Relaxed structures from a DFT study of a regular As-As bond near the interface of Al2O3 on As-terminated GaAs(001)

They can include metastable forms and reference structures, such as a clean host or a free molecule. Learned potentials proposed many of the starting structures, and made any amorphous part.

A reaction's end (Al56As56Ga48H6O79), relaxed in r2SCAN:
245
Lattice="11.3358 0 0 0 11.3358 0 -0.0883 -0.3394 31.3893" pbc="T T T"
As 9.627 3.474 0.06
As 3.638 3.526 0.277
As 1.125 6.533 0.273
As 7.548 7.321 0.302
As 0.877 0.41 0.383
H 0.063 5.479 0.535
As 10.333 10.03 0.556
As 4.865 10.162 0.738
As 6.577 0.597 0.915
Ga 8.592 5.299 1.4
Ga 11.178 2.534 1.626
Ga 2.72 5.285 1.693
Ga 5.398 2.69 1.751
Ga 0.053 8.085 1.811
Ga 5.915 8.195 1.877
Ga 2.771 11.035 1.884
Ga 8.592 10.956 2.079
As 7.091 3.989 2.999
As 4.258 6.754 3.042
As 9.859 6.696 3.12
As 1.335 3.866 3.154
As 1.462 9.499 3.247
As 4.145 1.181 3.28
As 9.957 1.176 3.292
As 7.164 9.554 3.449
Ga 5.674 5.347 4.491
Ga 8.437 2.594 4.57
Ga 11.295 5.316 4.556
Ga 2.896 8.091 4.61
Ga 0.028 10.991 4.627
Ga 2.738 2.564 4.677
Ga 8.573 8.064 4.713
Ga 5.63 11.059 4.657
As 7.079 1.141 6.017
As 9.882 3.946 6.023
As 4.254 3.972 5.989
As 1.425 6.703 5.991
As 7.054 6.702 6.037
As 4.243 9.581 6.028
As 9.966 9.567 6.047
As 1.402 1.075 6.07
Ga 11.301 2.505 7.436
Ga 5.655 2.55 7.419
Ga 2.844 5.343 7.446
Ga 0.054 8.15 7.427
Ga 5.677 8.18 7.434
Ga 8.512 11.017 7.413
Ga 8.486 5.33 7.466
Ga 2.839 10.999 7.465
As 4.271 1.11 8.838
As 1.413 3.912 8.842
As 9.937 6.763 8.831
As 7.103 9.6 8.838
As 9.911 1.087 8.861
As 7.072 3.921 8.871
As 4.254 6.779 8.855
As 1.431 9.566 8.863
Ga 2.845 2.509 10.263
Ga 8.497 2.508 10.276
Ga -0.003 5.337 10.254
Ga 5.685 5.379 10.265
Ga 2.846 8.177 10.295
Ga 8.533 8.18 10.25
Ga -0.002 10.977 10.257
Ga 5.705 11.046 10.253
As 1.429 1.055 11.641
As 7.128 1.088 11.713
As 4.268 3.966 11.656
As 9.88 3.968 11.676
As 1.417 6.734 11.683
As 7.138 6.766 11.685
As 4.281 9.632 11.652
As 9.914 9.58 11.701
Ga 11.297 2.477 12.972
Ga 5.744 8.25 13.026
Ga 5.738 2.601 13.051
Ga 2.842 5.336 13.113
Ga -0.033 8.112 13.092
Ga 2.874 11.026 13.098
Ga 8.5 5.363 13.203
Ga 8.534 10.996 13.17
As 4.31 1.218 14.412
As 1.39 3.811 14.389
As 4.369 6.821 14.425
As 1.427 9.523 14.437
As 9.975 1.13 14.495
As 7.089 3.924 14.631
As 9.945 6.758 14.648
As 7.081 9.57 14.582
Ga 5.746 -0.122 15.843
Ga 2.941 8.196 15.836
Ga 0.157 11.069 15.84
Ga 2.863 2.54 15.898
Ga 11.287 5.079 15.895
Ga 8.574 2.479 16.046
Ga 5.549 5.334 15.982
Ga 8.556 8.244 16.103
As 2.021 6.088 16.954
As 9.682 10.112 17.144
As 3.812 10.263 17.105
As 1.919 0.698 17.322
As 3.764 4.349 17.375
As 7.073 1.099 17.503
As 10.168 3.624 17.473
As 7.075 6.707 17.502
H 5.982 2.191 17.62
H 0.258 9.077 17.856
H 1.769 9.558 17.879
O 1.143 8.96 18.332
H 1.613 6.338 18.382
Al 8.709 5.2 18.594
Al 9.929 9.866 19.47
Al 4.225 10.281 19.503
O 9.715 6.092 19.725
Al 6.36 7.395 19.721
O 10.722 8.352 20.027
O 5.027 8.73 20.006
O 5.312 0.301 20.108
O 8.18 4.301 20.136
O 8.296 10.118 20.132
Al 1.12 9.047 20.225
O 2.576 10.362 20.189
O 2.699 1.973 20.287
O 2.207 7.439 20.267
Al 7.206 0.122 20.386
O 5.454 3.244 20.437
O 5.099 6.252 20.448
O -0.001 10.678 20.398
Al 1.458 0.547 20.477
O 8.222 1.58 20.59
Al 4.415 1.796 20.595
O 0.241 1.952 20.64
O 0.335 4.615 20.648
Al 3.908 7.547 20.707
Al 7.222 3.059 20.825
O 2.825 4.656 20.83
Al 1.531 5.886 20.832
O 7.686 7.724 20.826
Al 9.868 4.74 20.946
Al 1.513 3.252 20.963
Al 9.52 7.4 20.96
Al 4.575 4.697 21.151
Al 9.964 1.641 21.306
Al 7.813 9.213 21.909
O 9.668 3.251 22.084
O 1.03 9.05 22.07
O 9.692 6.03 22.202
O 9.534 8.897 22.213
O 7.164 10.906 22.175
O 1.752 0.61 22.324
O 4.381 1.689 22.365
O 3.738 7.713 22.442
Al 10.904 10.089 22.365
O 10.111 0.38 22.512
O 1.295 6.361 22.541
O 6.986 2.9 22.606
O 1.464 3.439 22.914
O 4.836 4.531 22.869
Al 3.389 0.379 23.047
Al 2.027 7.942 22.968
O 4.133 10.234 22.988
O 6.644 8.501 23.198
Al 4.902 8.783 23.294
Al 8.545 3.047 23.436
Al 5.426 2.602 23.465
Al 1.337 1.798 23.602
Al 1.292 5.055 23.731
Al 7.489 0.215 23.801
Al 9.509 5.916 23.927
O 11.189 10.304 24.178
O 8.621 1.536 24.254
O 5.989 0.94 24.396
O 8.469 4.489 24.393
Al 10.035 0.386 24.528
O 2.736 1.128 24.523
O 8.72 7.369 24.485
O -0.054 1.784 24.623
Al 4.582 5.053 24.607
O 2.745 5.578 24.615
O 2.036 8.482 24.643
O 8.636 10.405 24.593
O 11.076 5.353 24.672
Al 6.711 7.648 24.847
O 4.921 3.315 24.965
O 6.266 5.916 25.044
O 4.892 8.211 24.962
Al 9.095 8.871 25.351
Al 0.757 9.5 25.395
Al 3.451 8.993 25.811
Al 7.481 4.877 25.859
Al 5.59 0.355 26.024
O 4.233 10.579 25.977
Al 2.838 0.53 26.206
O 7.544 8.513 26.279
O 10.71 8.731 26.297
Al -0.042 1.969 26.402
Al 2.716 6.016 26.398
O 1.891 10.325 26.395
O 10.292 0.493 26.517
O 4.142 5.037 26.515
Al 10.804 5.105 26.502
O 8.974 5.606 26.627
Al 4.71 3.377 26.741
O 1.685 1.855 26.834
O 6.976 0.053 26.945
O 4.441 1.506 26.857
O 10.598 3.451 26.983
O 6.539 3.813 26.977
O 1.12 5.595 26.98
O 3.129 7.675 26.973
Al 7.691 8.392 28.002
Al 11.1 8.672 28.115
Al 10.315 0.299 28.288
O 3.742 3.144 28.436
Al 8.819 5.647 28.406
O 7.402 6.724 28.497
Al 1.706 2.348 28.579
O 9.388 8.59 28.629
Al 6.93 0.127 28.662
O 11.186 1.757 28.747
Al 6.799 3.56 28.75
O 10.535 5.503 28.682
O 1.023 7.61 28.697
O 0.183 10.327 28.674
Al 4.43 1.389 28.762
Al 2.943 7.701 28.768
O 8.468 4.012 28.895
Al 1.032 5.728 28.916
O 5.127 -0.247 29.003
O 6.223 1.92 29.009
O 8.789 -0.004 29.13
O 2.648 0.879 29.076
Al 10.528 3.524 29.082
O 2.897 5.89 29.08
O 1.051 3.884 29.16
O 7.086 9.522 29.238
O 4.828 7.778 29.296
O 5.651 4.851 29.409
O 2.933 9.419 29.385
Al 3.892 4.484 29.638
Al 1.739 10.733 29.564
Al 6.093 6.561 29.749
Al 4.753 9.536 29.741
Al 8.781 9.707 29.976
H 6.867 0.422 30.848

A reaction's end (Al56As56Ga48H6O79), relaxed in r2SCAN:
245
Lattice="11.3358 0 0 0 11.3358 0 -0.0883 -0.3394 31.3893" pbc="T T T"
As 9.613 3.499 0.068
As 3.613 3.55 0.291
As 1.107 6.564 0.271
As 7.53 7.348 0.317
As 0.856 0.433 0.381
H 0.043 5.512 0.533
As 10.315 10.056 0.574
As 4.837 10.191 0.741
As 6.548 0.625 0.916
Ga 8.57 5.33 1.407
Ga 11.152 2.57 1.642
Ga 2.696 5.321 1.691
Ga 5.368 2.716 1.761
Ga 0.03 8.114 1.816
Ga 5.885 8.228 1.88
Ga 2.737 11.068 1.892
Ga 8.559 10.991 2.076
As 7.052 4.032 3.001
As 4.218 6.8 3.044
As 9.825 6.739 3.125
As 1.301 3.916 3.154
As 4.102 1.22 3.288
As 9.912 1.217 3.292
As 1.42 9.543 3.259
As 7.126 9.597 3.449
Ga 5.629 5.397 4.491
Ga 8.392 2.641 4.569
Ga 11.258 5.363 4.558
Ga 2.855 8.137 4.614
Ga 11.312 11.041 4.632
Ga 2.69 2.614 4.679
Ga 8.531 8.112 4.714
Ga 5.588 11.101 4.656
As 7.022 1.199 6.013
As 4.194 4.035 5.987
As 9.83 4.002 6.015
As 1.372 6.762 5.993
As 6.999 6.763 6.036
As 4.192 9.637 6.027
As 1.33 1.148 6.071
As 9.904 9.63 6.051
Ga 5.59 2.61 7.409
Ga -0.004 8.216 7.42
Ga 5.619 8.24 7.44
Ga 2.774 11.069 7.439
Ga 8.444 11.083 7.419
Ga 11.23 2.579 7.454
Ga 2.784 5.409 7.452
Ga 8.432 5.388 7.452
As 4.184 1.183 8.818
As 7.003 3.992 8.848
As 9.866 6.836 8.815
As 1.366 9.651 8.838
As 7.023 9.678 8.847
As 9.823 1.164 8.874
As 1.338 4.002 8.858
As 4.183 6.856 8.865
Ga 5.626 5.444 10.249
Ga 8.464 8.249 10.235
Ga 5.587 11.118 10.247
Ga 11.268 11.055 10.237
Ga 2.766 2.58 10.256
Ga 8.381 2.581 10.286
Ga 11.264 5.453 10.266
Ga 2.775 8.288 10.284
As 1.352 1.126 11.635
As 4.201 4.037 11.632
As 9.783 4.065 11.642
As 6.961 1.174 11.713
As 1.337 6.899 11.691
As 7.036 6.87 11.667
As 9.857 9.65 11.669
As 4.171 9.732 11.689
Ga 11.198 2.566 12.915
Ga 2.824 5.496 13.024
Ga 5.639 8.335 13.045
Ga 5.551 2.646 13.121
Ga 8.398 11.035 13.054
Ga 8.409 5.472 13.15
Ga 11.271 8.303 13.164
Ga 2.756 11.12 13.162
As 1.356 3.968 14.201
As 9.811 1.172 14.33
As 4.255 6.929 14.458
As 4.113 1.288 14.571
As 6.977 4.052 14.569
As 9.85 6.879 14.608
As 7.034 9.643 14.551
As 1.317 9.735 14.632
Ga -0.018 5.247 15.685
Ga 5.733 -0.058 15.848
Ga 8.419 2.498 15.829
Ga 11.193 -0.036 15.948
Ga 2.551 2.74 15.925
Ga 2.821 8.279 15.945
Ga 5.458 5.409 15.985
Ga 8.504 8.336 16.127
As 1.914 6.18 16.962
As 10.224 3.6 17.117
H 2.982 11.032 17.114
As 4.1 10.011 17.168
As 9.404 10.294 17.202
As 6.972 1.328 17.439
As 0.758 1.773 17.417
H 5.866 2.419 17.393
As 3.658 4.443 17.38
As 7.154 6.615 17.503
H 0.545 8.85 17.832
H 1.353 6.394 18.344
O 1.286 9.207 18.329
Al 8.815 5.094 18.603
Al 9.986 9.838 19.445
Al 4.308 10.205 19.572
O 9.807 5.991 19.721
Al 6.437 7.311 19.748
O 10.749 8.307 19.968
O 5.413 0.23 20.148
O 8.302 4.156 20.087
O 5.112 8.652 20.064
Al 1.189 9.012 20.087
O 2.287 7.353 20.229
O 8.337 10.039 20.191
O 2.664 10.401 20.204
O 2.751 1.893 20.286
O 5.511 3.171 20.433
O 0.014 10.659 20.446
Al 7.26 0.026 20.53
O 5.174 6.166 20.459
Al 1.502 0.485 20.571
O 8.281 1.478 20.617
Al 4.47 1.718 20.607
O 0.406 4.542 20.64
O 0.302 1.902 20.74
Al 3.971 7.455 20.706
Al 7.284 2.965 20.803
O 2.89 4.584 20.849
Al 1.6 5.823 20.824
O 7.769 7.623 20.84
Al 9.602 7.337 20.94
Al 1.586 3.19 20.984
Al 9.949 4.657 20.974
Al 4.637 4.62 21.161
Al 10.019 1.556 21.351
Al 7.89 9.113 21.936
O 1.101 8.994 21.989
O 9.716 3.182 22.106
O 9.749 5.96 22.197
O 9.614 8.802 22.222
Al 10.97 10.016 22.336
O 7.22 10.807 22.261
O 1.814 0.551 22.381
O 4.43 1.634 22.376
O 3.789 7.647 22.438
O 1.344 6.31 22.527
O 10.138 0.296 22.55
O 7.037 2.837 22.593
O 1.53 3.397 22.937
O 4.894 4.459 22.879
Al 2.071 7.905 22.931
O 4.195 10.176 22.996
Al 3.457 0.324 23.087
O 6.691 8.404 23.193
Al 4.953 8.714 23.286
Al 8.584 2.981 23.449
Al 5.473 2.567 23.468
Al 1.405 1.762 23.632
Al 1.34 5.018 23.734
Al 7.537 0.15 23.871
Al 9.55 5.858 23.923
O 11.248 10.226 24.163
O 8.668 1.478 24.281
O 6.026 0.895 24.413
O 8.505 4.432 24.393
Al 10.095 0.314 24.517
O 8.761 7.308 24.487
O 2.803 1.097 24.554
O -0.003 1.724 24.625
Al 4.623 5.001 24.617
O 2.793 5.535 24.617
O 2.086 8.434 24.617
O 8.695 10.34 24.628
O 11.118 5.309 24.672
Al 6.753 7.588 24.854
O 4.967 3.266 24.978
O 6.302 5.86 25.048
O 4.941 8.164 24.963
Al 9.144 8.801 25.364
Al 0.804 9.431 25.388
Al 3.494 8.943 25.799
Al 7.516 4.82 25.86
Al 5.61 0.317 26.039
O 4.264 10.532 25.989
Al 2.865 0.479 26.229
O 7.585 8.454 26.284
O 10.755 8.672 26.301
Al -0.014 1.925 26.399
Al 2.754 5.974 26.399
O 1.922 10.271 26.393
O 10.332 0.447 26.525
O 4.177 4.992 26.523
Al 10.838 5.066 26.504
O 9.002 5.564 26.622
Al 4.744 3.334 26.753
O 7.005 0.013 26.946
O 4.463 1.464 26.873
O 1.707 1.804 26.855
O 10.63 3.409 26.977
O 6.571 3.771 26.987
O 1.156 5.554 26.979
O 3.161 7.636 26.968
Al 7.72 8.363 28.009
Al 11.13 8.645 28.118
Al 10.338 0.27 28.296
O 3.78 3.114 28.448
Al 8.844 5.615 28.397
O 7.434 6.696 28.512
Al 1.712 2.311 28.597
O 9.417 8.57 28.633
Al 6.953 0.093 28.663
O 10.562 5.474 28.667
O 1.05 7.578 28.688
O 0.207 10.299 28.685
Al 4.452 1.36 28.773
O 11.198 1.731 28.77
Al 6.826 3.529 28.761
Al 2.963 7.674 28.765
O 8.498 3.979 28.888
Al 1.057 5.699 28.91
O 5.147 -0.278 29
O 6.248 1.888 29.016
O 8.808 -0.025 29.134
O 2.669 0.853 29.101
Al 10.543 3.498 29.09
O 2.92 5.863 29.083
O 1.068 3.857 29.168
O 7.112 9.498 29.238
O 4.845 7.759 29.298
O 5.681 4.826 29.42
O 2.942 9.392 29.392
Al 3.918 4.462 29.641
Al 1.753 10.709 29.586
Al 4.757 9.515 29.749
Al 6.111 6.542 29.755
Al 8.801 9.686 29.979
H 6.833 0.453 30.85

A reaction's end (Al56As56Ga48H6O79), relaxed in r2SCAN:
245
Lattice="11.3358 0 0 0 11.3358 0 -0.0883 -0.3394 31.3893" pbc="T T T"
As 9.626 3.464 0.042
As 3.634 3.517 0.269
As 1.115 6.517 0.27
As 7.55 7.312 0.312
As 0.875 0.406 0.383
H 0.05 5.463 0.518
As 10.335 10.021 0.557
As 4.861 10.152 0.736
As 6.57 0.585 0.92
Ga 8.583 5.279 1.386
Ga 11.166 2.517 1.612
Ga 5.384 2.674 1.744
Ga 2.705 5.266 1.685
Ga 0.041 8.065 1.802
Ga 5.901 8.178 1.868
Ga 2.762 11.018 1.876
Ga 8.581 10.935 2.073
As 7.077 3.971 2.982
As 4.24 6.735 3.026
As 1.317 3.845 3.139
As 9.843 6.675 3.105
As 1.447 9.479 3.231
As 4.128 1.164 3.269
As 9.941 1.16 3.278
As 7.147 9.534 3.44
Ga 8.412 2.571 4.548
Ga 5.652 5.323 4.469
Ga 11.273 5.29 4.535
Ga 2.872 8.064 4.589
Ga 0.005 10.964 4.603
Ga 5.606 11.034 4.638
Ga 2.714 2.54 4.66
Ga 8.551 8.036 4.695
As 1.375 1.046 6.042
As 7.054 1.117 5.99
As 4.231 3.947 5.964
As 9.855 3.92 5.996
As 1.399 6.676 5.965
As 7.028 6.675 6.012
As 9.942 9.541 6.023
As 4.215 9.553 6
Ga 5.626 2.519 7.39
Ga 11.267 2.469 7.399
Ga 2.813 5.312 7.415
Ga 8.453 5.296 7.435
Ga 0.023 8.115 7.399
Ga 5.642 8.147 7.401
Ga 2.806 10.965 7.432
Ga 8.479 10.987 7.381
As 4.237 1.074 8.798
As 9.875 1.055 8.825
As 1.379 3.873 8.797
As 7.04 3.888 8.84
As 4.221 6.747 8.822
As 9.9 6.727 8.797
As 1.399 9.531 8.828
As 7.061 9.57 8.797
Ga 2.81 2.471 10.212
Ga 8.462 2.472 10.24
Ga 5.645 5.34 10.228
Ga 11.291 5.285 10.204
Ga 8.481 8.143 10.2
Ga 11.287 10.933 10.211
Ga 5.659 11.007 10.216
Ga 2.81 8.141 10.257
As 1.388 1.017 11.579
As 4.225 3.922 11.61
As 9.84 3.93 11.644
As 1.377 6.679 11.619
As 7.089 6.734 11.639
As 9.857 9.538 11.645
As 4.241 9.589 11.623
As 7.082 1.05 11.664
Ga 11.262 2.421 12.917
Ga 5.702 2.566 13.001
Ga 11.232 8.035 13.001
Ga 5.695 8.199 13.002
Ga 2.807 10.983 13.04
Ga 2.803 5.299 13.059
Ga 8.471 10.95 13.116
Ga 8.448 5.339 13.155
As 4.274 1.161 14.347
As 1.334 3.785 14.333
As 1.352 9.429 14.33
As 9.935 1.069 14.421
As 4.304 6.771 14.395
As 7.049 9.512 14.544
As 7.036 3.909 14.576
As 9.897 6.721 14.606
Ga -0.042 10.829 15.742
Ga 2.9 2.602 15.789
Ga 2.825 8.12 15.777
Ga 5.676 11.123 15.795
Ga 8.54 2.45 15.934
Ga 11.216 5.029 15.854
Ga 5.51 5.319 15.968
Ga 8.52 8.195 16.096
As 1.93 0.497 16.843
As 1.921 6.055 16.926
As 3.738 10.038 17.04
As 9.518 10.134 17.16
H 6.008 2.269 17.341
As 7.049 1.103 17.373
As 10.101 3.58 17.424
As 3.703 4.337 17.37
As 7.045 6.679 17.498
H 4.794 1.195 18.158
H 1.527 0.723 18.289
H 1.508 6.353 18.349
Al 8.695 5.186 18.588
O 4.068 1.028 18.781
Al 4.285 10.517 19.433
Al 10.028 9.882 19.454
O 9.717 6.106 19.695
Al 6.364 7.475 19.71
O 5.031 8.806 19.923
O 10.891 8.367 19.975
O 8.202 4.284 20.138
O 2.206 7.545 20.22
O 8.438 10.157 20.206
O 2.574 10.431 20.157
O 5.545 0.17 20.405
Al 4.411 1.755 20.442
O 5.45 3.269 20.412
O 5.1 6.313 20.431
Al 1.2 9.142 20.391
O 0.066 10.698 20.422
O 2.62 2.046 20.467
Al 7.299 0.072 20.627
Al 1.457 0.62 20.64
O 8.238 1.582 20.648
O 0.206 1.986 20.706
O 0.33 4.676 20.669
Al 3.927 7.643 20.656
Al 7.203 3.053 20.818
O 2.817 4.742 20.821
Al 1.532 5.964 20.811
O 7.736 7.762 20.794
Al 9.593 7.424 20.91
Al 1.491 3.319 21.026
Al 9.858 4.756 20.955
Al 4.573 4.731 21.122
Al 9.951 1.665 21.376
Al 7.895 9.155 21.984
O 9.673 3.287 22.129
O 9.699 6.064 22.184
O 9.633 8.855 22.21
O 1.082 9.107 22.171
O 4.401 1.697 22.311
O 7.324 10.834 22.343
O 1.748 0.594 22.437
O 3.76 7.766 22.408
O 1.313 6.422 22.532
Al 10.925 10.108 22.454
O 10.141 0.389 22.565
O 6.991 2.924 22.61
O 4.832 4.557 22.849
O 1.468 3.485 22.955
Al 2.082 7.963 23.026
Al 3.443 0.426 23.075
O 4.111 10.242 23.113
O 6.666 8.452 23.199
Al 4.934 8.8 23.295
Al 5.407 2.639 23.414
Al 8.534 3.069 23.46
Al 1.385 1.845 23.667
Al 1.302 5.112 23.73
Al 7.532 0.221 23.931
Al 9.522 5.945 23.913
O 11.203 10.309 24.244
O 8.653 1.567 24.303
O 6 0.944 24.418
O 8.482 4.523 24.401
O 8.746 7.397 24.498
Al 10.075 0.413 24.595
O 2.81 1.201 24.56
Al 4.595 5.072 24.593
O 2.763 5.639 24.604
O -0.012 1.803 24.676
O 11.089 5.402 24.671
O 2.062 8.485 24.699
O 8.691 10.42 24.696
O 4.945 3.336 24.946
Al 6.727 7.654 24.866
O 4.92 8.227 24.969
O 6.276 5.928 25.054
Al 9.126 8.87 25.411
Al 0.784 9.507 25.446
Al 3.493 9.012 25.826
Al 7.496 4.896 25.868
Al 5.6 0.379 26.047
O 4.253 10.595 26.043
Al 2.861 0.56 26.231
O 7.555 8.511 26.305
O 10.741 8.723 26.343
Al 2.731 6.048 26.394
O 1.902 10.372 26.421
Al -0.013 1.996 26.458
O 4.139 5.043 26.504
Al 10.818 5.141 26.501
O 10.312 0.522 26.552
O 8.987 5.633 26.638
Al 4.726 3.393 26.725
O 4.467 1.538 26.876
O 1.72 1.894 26.856
O 6.998 0.08 26.955
O 10.616 3.489 27.001
O 6.548 3.832 26.981
O 1.135 5.629 26.984
O 3.162 7.695 26.99
Al 7.695 8.401 28.027
Al 11.111 8.681 28.155
Al 10.335 0.319 28.316
O 3.738 3.163 28.448
Al 8.835 5.667 28.416
O 7.413 6.734 28.513
Al 1.76 2.387 28.595
O 9.393 8.605 28.649
Al 6.947 0.156 28.672
O 11.214 1.782 28.741
O 10.551 5.533 28.698
O 1.047 7.63 28.722
O 0.195 10.34 28.697
Al 4.45 1.413 28.779
Al 6.813 3.581 28.752
Al 2.966 7.718 28.781
O 8.48 4.032 28.896
Al 1.049 5.752 28.927
O 5.149 -0.222 29.014
O 6.24 1.944 29.024
O 8.801 0.016 29.147
O 2.67 0.895 29.09
Al 10.552 3.547 29.075
O 2.915 5.91 29.098
O 1.069 3.911 29.169
O 4.849 7.793 29.301
O 7.092 9.539 29.255
O 5.658 4.862 29.415
O 2.958 9.439 29.388
Al 3.902 4.5 29.648
Al 1.762 10.749 29.565
Al 4.781 9.553 29.738
Al 6.102 6.569 29.759
Al 8.786 9.729 29.988
H 6.861 0.417 30.855

A reaction's end (Al56As56Ga48H6O79), relaxed in r2SCAN:
245
Lattice="11.3358 0 0 0 11.3358 0 -0.0883 -0.3394 31.3893" pbc="T T T"
As 9.619 3.489 0.049
As 3.618 3.536 0.281
As 1.106 6.547 0.269
As 7.535 7.334 0.32
As 0.864 0.427 0.38
H 0.041 5.495 0.528
As 10.324 10.046 0.567
As 4.844 10.18 0.74
As 6.554 0.612 0.917
Ga 8.574 5.309 1.395
Ga 11.157 2.55 1.621
Ga 2.696 5.3 1.684
Ga 5.369 2.7 1.754
Ga 0.032 8.097 1.809
Ga 5.887 8.211 1.874
Ga 2.744 11.052 1.885
Ga 8.565 10.97 2.072
As 7.058 4.01 2.989
As 4.223 6.775 3.03
As 1.304 3.889 3.142
As 9.829 6.715 3.114
As 1.427 9.521 3.246
As 4.107 1.2 3.281
As 9.92 1.199 3.279
As 7.132 9.574 3.442
Ga 11.261 5.334 4.542
Ga 5.633 5.37 4.477
Ga 8.396 2.613 4.553
Ga 2.859 8.108 4.596
Ga 11.317 11.016 4.616
Ga 5.592 11.074 4.644
Ga 2.691 2.588 4.668
Ga 8.535 8.083 4.703
As 7.032 1.166 5.996
As 4.202 4.003 5.973
As 9.836 3.969 5.998
As 1.38 6.728 5.974
As 7.004 6.729 6.022
As 4.199 9.6 6.008
As 9.914 9.598 6.035
As 1.337 1.114 6.058
Ga 11.233 2.541 7.435
Ga 5.598 2.572 7.389
Ga 8.436 5.348 7.432
Ga 2.79 5.373 7.433
Ga 0.005 8.178 7.4
Ga 5.623 8.202 7.423
Ga 2.781 11.026 7.417
Ga 8.452 11.046 7.399
As 4.199 1.133 8.79
As 7.014 3.947 8.829
As 1.346 3.959 8.833
As 4.191 6.813 8.848
As 9.877 6.791 8.788
As 1.378 9.607 8.82
As 7.032 9.638 8.823
As 9.829 1.123 8.856
Ga 2.776 2.525 10.215
Ga 5.63 5.391 10.226
Ga 11.268 5.403 10.24
Ga 8.472 8.201 10.199
Ga 11.276 11.009 10.212
Ga 5.6 11.074 10.228
Ga 8.388 2.535 10.271
Ga 2.786 8.242 10.269
As 1.366 1.079 11.601
As 4.212 3.962 11.597
As 9.795 4.015 11.625
As 7.055 6.814 11.63
As 9.861 9.598 11.632
As 6.971 1.126 11.703
As 1.342 6.843 11.663
As 4.191 9.684 11.67
Ga 11.22 2.514 12.888
Ga 2.817 5.404 12.969
Ga 5.668 8.276 13.009
Ga 8.414 10.979 13.029
Ga 5.554 2.589 13.117
Ga 8.413 5.419 13.128
Ga 11.264 8.244 13.124
Ga 2.766 11.077 13.129
As 1.361 3.907 14.2
As 9.845 1.109 14.299
As 4.294 6.803 14.364
As 7.067 9.572 14.523
As 4.108 1.23 14.567
As 6.987 4.001 14.556
As 9.854 6.823 14.583
As 1.323 9.674 14.566
Ga -0.043 5.177 15.671
Ga 8.442 2.431 15.779
Ga 2.841 8.142 15.755
Ga 5.713 11.161 15.801
Ga 11.237 -0.077 15.924
Ga 2.559 2.698 15.942
Ga 5.471 5.36 15.988
Ga 8.53 8.274 16.122
As 1.889 6.145 16.914
H 2.961 10.776 16.938
As 10.198 3.552 17.123
As 4.083 9.768 17.075
As 9.5 10.207 17.199
H 5.95 2.359 17.274
As 7.018 1.225 17.368
As 0.766 1.732 17.432
As 3.647 4.43 17.384
As 7.136 6.614 17.502
H 4.65 1.11 18.063
H 1.374 6.479 18.294
Al 8.789 5.098 18.604
O 4.008 0.911 18.759
Al 4.317 10.436 19.433
Al 10.028 9.85 19.468
O 9.777 6.028 19.706
Al 6.409 7.4 19.742
O 10.906 8.322 19.953
O 5.092 8.736 20.002
O 8.29 4.16 20.091
O 2.567 10.37 20.092
O 2.24 7.483 20.222
O 8.427 10.074 20.238
O 5.569 0.132 20.372
Al 4.423 1.691 20.401
O 5.477 3.206 20.383
O 5.14 6.238 20.439
Al 1.221 9.09 20.38
O 2.642 2.007 20.462
O 0.063 10.651 20.453
Al 1.46 0.589 20.578
Al 7.308 0.006 20.663
O 8.266 1.503 20.659
O 0.363 4.619 20.665
Al 3.962 7.564 20.675
O 0.215 1.956 20.753
Al 7.23 2.976 20.792
O 2.844 4.691 20.835
Al 1.563 5.91 20.819
O 7.788 7.671 20.814
Al 9.636 7.367 20.916
Al 1.522 3.27 21.039
Al 9.905 4.688 20.987
Al 4.598 4.658 21.113
Al 9.966 1.61 21.405
Al 7.928 9.094 21.984
O 9.686 3.236 22.149
O 9.728 6.006 22.192
O 9.671 8.801 22.21
O 1.113 9.049 22.161
O 4.425 1.641 22.287
O 1.765 0.54 22.399
O 3.781 7.689 22.425
Al 10.963 10.067 22.442
O 7.33 10.771 22.366
O 1.322 6.369 22.536
O 10.144 0.332 22.585
O 7.006 2.877 22.587
O 4.851 4.488 22.841
Al 3.455 0.374 23.047
O 1.489 3.439 22.961
Al 2.102 7.907 23.028
O 4.126 10.188 23.067
O 6.685 8.39 23.189
Al 4.954 8.752 23.281
Al 5.415 2.596 23.396
Al 8.533 3.02 23.466
Al 1.392 1.784 23.639
Al 1.315 5.063 23.738
Al 7.543 0.169 23.948
Al 9.535 5.896 23.922
O 11.232 10.265 24.238
O 8.659 1.52 24.309
O 6.008 0.901 24.41
O 8.485 4.478 24.399
O 2.814 1.142 24.538
O 8.761 7.352 24.495
Al 10.09 0.362 24.587
Al 4.608 5.022 24.585
O 2.781 5.6 24.598
O 0 1.757 24.657
O 11.101 5.356 24.679
O 2.08 8.441 24.699
O 8.711 10.372 24.705
O 4.961 3.288 24.94
Al 6.74 7.611 24.862
O 6.282 5.886 25.046
O 4.942 8.2 24.964
Al 9.141 8.821 25.413
Al 0.801 9.461 25.445
Al 3.511 8.971 25.821
Al 7.499 4.855 25.864
Al 5.6 0.346 26.038
O 4.258 10.56 26.024
Al 2.863 0.52 26.216
O 7.569 8.466 26.305
O 10.754 8.683 26.342
Al -0.003 1.964 26.433
Al 2.75 6.013 26.391
O 1.91 10.331 26.425
O 10.328 0.492 26.549
O 4.152 5.002 26.497
Al 10.829 5.109 26.514
O 8.988 5.596 26.629
Al 4.736 3.354 26.72
O 7.001 0.046 26.943
O 4.465 1.501 26.869
O 1.725 1.855 26.852
O 10.629 3.451 26.995
O 6.554 3.796 26.98
O 1.154 5.595 26.978
O 3.183 7.659 26.989
Al 7.705 8.375 28.029
Al 11.12 8.658 28.154
Al 10.343 0.297 28.314
O 3.753 3.134 28.447
Al 8.838 5.637 28.405
O 7.424 6.709 28.522
Al 1.756 2.357 28.593
Al 6.952 0.124 28.661
O 10.56 5.508 28.665
O 1.057 7.603 28.709
O 9.403 8.584 28.652
O 0.2 10.316 28.701
Al 4.452 1.383 28.77
O 11.219 1.757 28.757
Al 6.818 3.553 28.752
Al 2.972 7.694 28.78
O 8.488 4.003 28.888
Al 1.06 5.726 28.916
O 5.151 -0.253 29.001
O 6.243 1.914 29.016
O 8.805 -0.002 29.139
O 2.675 0.874 29.098
Al 10.557 3.519 29.074
O 2.923 5.885 29.095
O 1.073 3.887 29.166
O 7.102 9.521 29.25
O 4.851 7.776 29.309
O 5.669 4.84 29.418
O 2.953 9.415 29.394
Al 3.91 4.476 29.644
Al 1.761 10.73 29.574
Al 4.772 9.535 29.746
Al 6.105 6.55 29.765
Al 8.793 9.713 29.987
H 6.836 0.447 30.852
